Relaxed structures from a DFT study of one H atom on free-standing graphene with a six-atom hole (one ring)

They can include metastable forms, forms that only their symmetry keeps from distorting, and reference structures, such as a clean host or a free molecule. Many lattices were held, and may come from another functional. Learned potentials proposed many of the starting structures, and made any amorphous part.

A sheet (66 C and 1 H atoms, net moment 1 μB), relaxed in r2SCAN+rVV10:
67
Lattice="14.7365 0 0 -7.3683 12.7622 0 0 0 14" pbc="T T F"
C 3.678 0.712 0.014
C 6.142 0.709 0.017
C 8.59 0.709 0.02
C 11.054 0.713 0.022
C 4.913 1.423 0.016
C 7.366 1.418 0.019
C 9.818 1.424 0.021
C 2.522 1.458 0.014
C 12.208 1.459 0.023
C 2.454 2.831 0.019
C 4.911 2.837 0.018
C 7.366 2.84 0.02
C 9.821 2.837 0.022
C 12.278 2.832 0.024
C -0.003 2.934 0.026
C 3.688 3.546 0.019
C 6.142 3.548 0.019
C 8.59 3.549 0.021
C 11.044 3.547 0.023
C -1.226 3.552 0.025
C 1.221 3.552 0.023
C -1.229 4.974 0.024
C 1.225 4.974 0.023
C 3.683 4.967 0.02
C 6.141 4.962 0.02
C 8.591 4.962 0.021
C 11.049 4.968 0.023
C -2.462 5.677 0.023
C -0.002 5.677 0.023
C 2.457 5.677 0.021
C 4.909 5.673 0.02
C 7.366 5.669 0.02
C 9.823 5.674 0.021
C -2.458 7.09 0.021
C -0.002 7.097 0.021
C 2.455 7.09 0.021
C 4.908 7.088 0.02
C 7.366 7.091 0.02
C 9.825 7.089 0.02
C -3.683 7.794 0.019
C -1.227 7.801 0.02
C 1.223 7.801 0.021
C 3.68 7.795 0.02
C 6.141 7.795 0.02
C 8.592 7.795 0.019
C -3.675 9.213 0.016
C -1.224 9.214 0.018
C 1.221 9.215 0.02
C 3.672 9.213 0.02
C 6.143 9.221 0.02
C 8.59 9.221 0.017
C 7.366 9.849 0.019
C -4.906 9.927 0.014
C -2.454 9.925 0.016
C -0.002 9.923 0.018
C 2.451 9.925 0.02
C 4.902 9.928 0.02
C -4.827 11.295 0.013
C -2.448 11.338 0.014
C -0.002 11.345 0.017
C 2.445 11.339 0.02
C 4.825 11.296 0.021
C -3.681 12.046 0.013
C 3.678 12.047 0.021
C -1.224 12.054 0.016
C 1.22 12.055 0.019
H -7.329 12.739 0

A sheet (66 C and 1 H atoms, net moment 1 μB), relaxed in r2SCAN+rVV10:
67
Lattice="14.7365 0 0 -7.3683 12.7622 0 0 0 14" pbc="T T F"
C 3.685 0.713 0.002
C 6.144 0.708 0.002
C 8.589 0.708 0.002
C 11.049 0.713 0.002
C 4.918 1.424 0.002
C 7.367 1.417 0.002
C 9.815 1.424 0.002
C 2.533 1.462 0.002
C 12.2 1.461 0.002
C 2.459 2.833 0.001
C 4.914 2.837 0.001
C 7.367 2.84 0.001
C 9.82 2.837 0.001
C 12.275 2.833 0.001
C -0.001 2.924 0.001
C -1.226 3.547 0.001
C 1.223 3.547 0.001
C 3.692 3.548 0.001
C 6.144 3.548 0.001
C 8.59 3.548 0.001
C 11.042 3.547 0.001
C -1.228 4.971 0.001
C 1.226 4.971 0.001
C 3.685 4.968 0.001
C 6.142 4.961 0.001
C 8.592 4.961 0.001
C 11.049 4.968 0.001
C -2.461 5.675 0.001
C -0.001 5.674 0.001
C 2.458 5.676 0.001
C 4.911 5.674 0.001
C 7.367 5.667 0.001
C 9.823 5.673 0.001
C -2.459 7.089 0.001
C -0.001 7.095 0.001
C 2.457 7.089 0.001
C 4.91 7.087 0.001
C 7.367 7.088 0.001
C 9.824 7.087 0.001
C -3.686 7.794 0.001
C -1.227 7.8 0.001
C 1.224 7.8 0.001
C 3.683 7.795 0.001
C 6.143 7.794 0.001
C 8.591 7.795 0.001
C -3.681 9.214 0.002
C -1.225 9.213 0.001
C 1.222 9.213 0.001
C 3.677 9.214 0.001
C 6.158 9.211 0.001
C 8.576 9.211 0.002
C -4.916 9.927 0.002
C -2.456 9.924 0.002
C -0.002 9.921 0.002
C 2.453 9.924 0.001
C 4.913 9.927 0.001
C 7.367 9.892 0.002
H 7.367 10.978 0.002
C -4.827 11.296 0.002
C -2.448 11.337 0.002
C -0.001 11.344 0.001
C 2.445 11.337 0.002
C 4.823 11.296 0.002
C -3.68 12.048 0.002
C 3.677 12.047 0.002
C -1.223 12.053 0.002
C 1.22 12.053 0.002

A sheet (66 C atoms), relaxed in r2SCAN+rVV10:
66
Lattice="14.7365 0 0 -7.3683 12.7622 0 0 0 14" pbc="T T F"
C 3.681 0.717 0.02
C 6.141 0.712 0.021
C 8.588 0.712 0.021
C 11.049 0.717 0.021
C 4.915 1.427 0.021
C 7.365 1.42 0.021
C 9.814 1.427 0.021
C 2.529 1.466 0.02
C 12.201 1.465 0.02
C 2.457 2.837 0.02
C 4.911 2.841 0.021
C 7.365 2.843 0.021
C 9.819 2.841 0.021
C 12.273 2.837 0.021
C -0.003 2.928 0.02
C -1.228 3.551 0.021
C 1.221 3.551 0.02
C 3.689 3.551 0.021
C 6.141 3.551 0.021
C 8.588 3.551 0.021
C 11.041 3.551 0.021
C -1.23 4.975 0.021
C 1.223 4.975 0.021
C 3.682 4.971 0.021
C 6.14 4.965 0.021
C 8.59 4.965 0.021
C 11.047 4.971 0.021
C -2.463 5.679 0.021
C -0.004 5.678 0.021
C 2.455 5.679 0.021
C 4.908 5.676 0.021
C 7.365 5.67 0.021
C 9.821 5.676 0.021
C -2.46 7.093 0.021
C -0.004 7.099 0.021
C 2.453 7.093 0.021
C 4.906 7.09 0.021
C 7.365 7.091 0.021
C 9.824 7.09 0.021
C -3.686 7.798 0.021
C -1.229 7.804 0.021
C 1.221 7.804 0.021
C 3.679 7.798 0.021
C 6.138 7.794 0.021
C 8.591 7.794 0.021
C -3.68 9.218 0.021
C -1.227 9.218 0.021
C 1.22 9.218 0.021
C 3.672 9.217 0.021
C 6.14 9.218 0.02
C 8.589 9.218 0.02
C 7.364 9.841 0.02
C -4.912 9.932 0.02
C -2.458 9.928 0.021
C -0.004 9.926 0.021
C 2.45 9.928 0.021
C 4.904 9.932 0.02
C -4.839 11.304 0.02
C -2.453 11.342 0.021
C -0.004 11.348 0.021
C 2.446 11.342 0.021
C 4.832 11.303 0.02
C -3.688 12.052 0.02
C -1.227 12.057 0.021
C 1.22 12.057 0.021
C 3.68 12.052 0.021
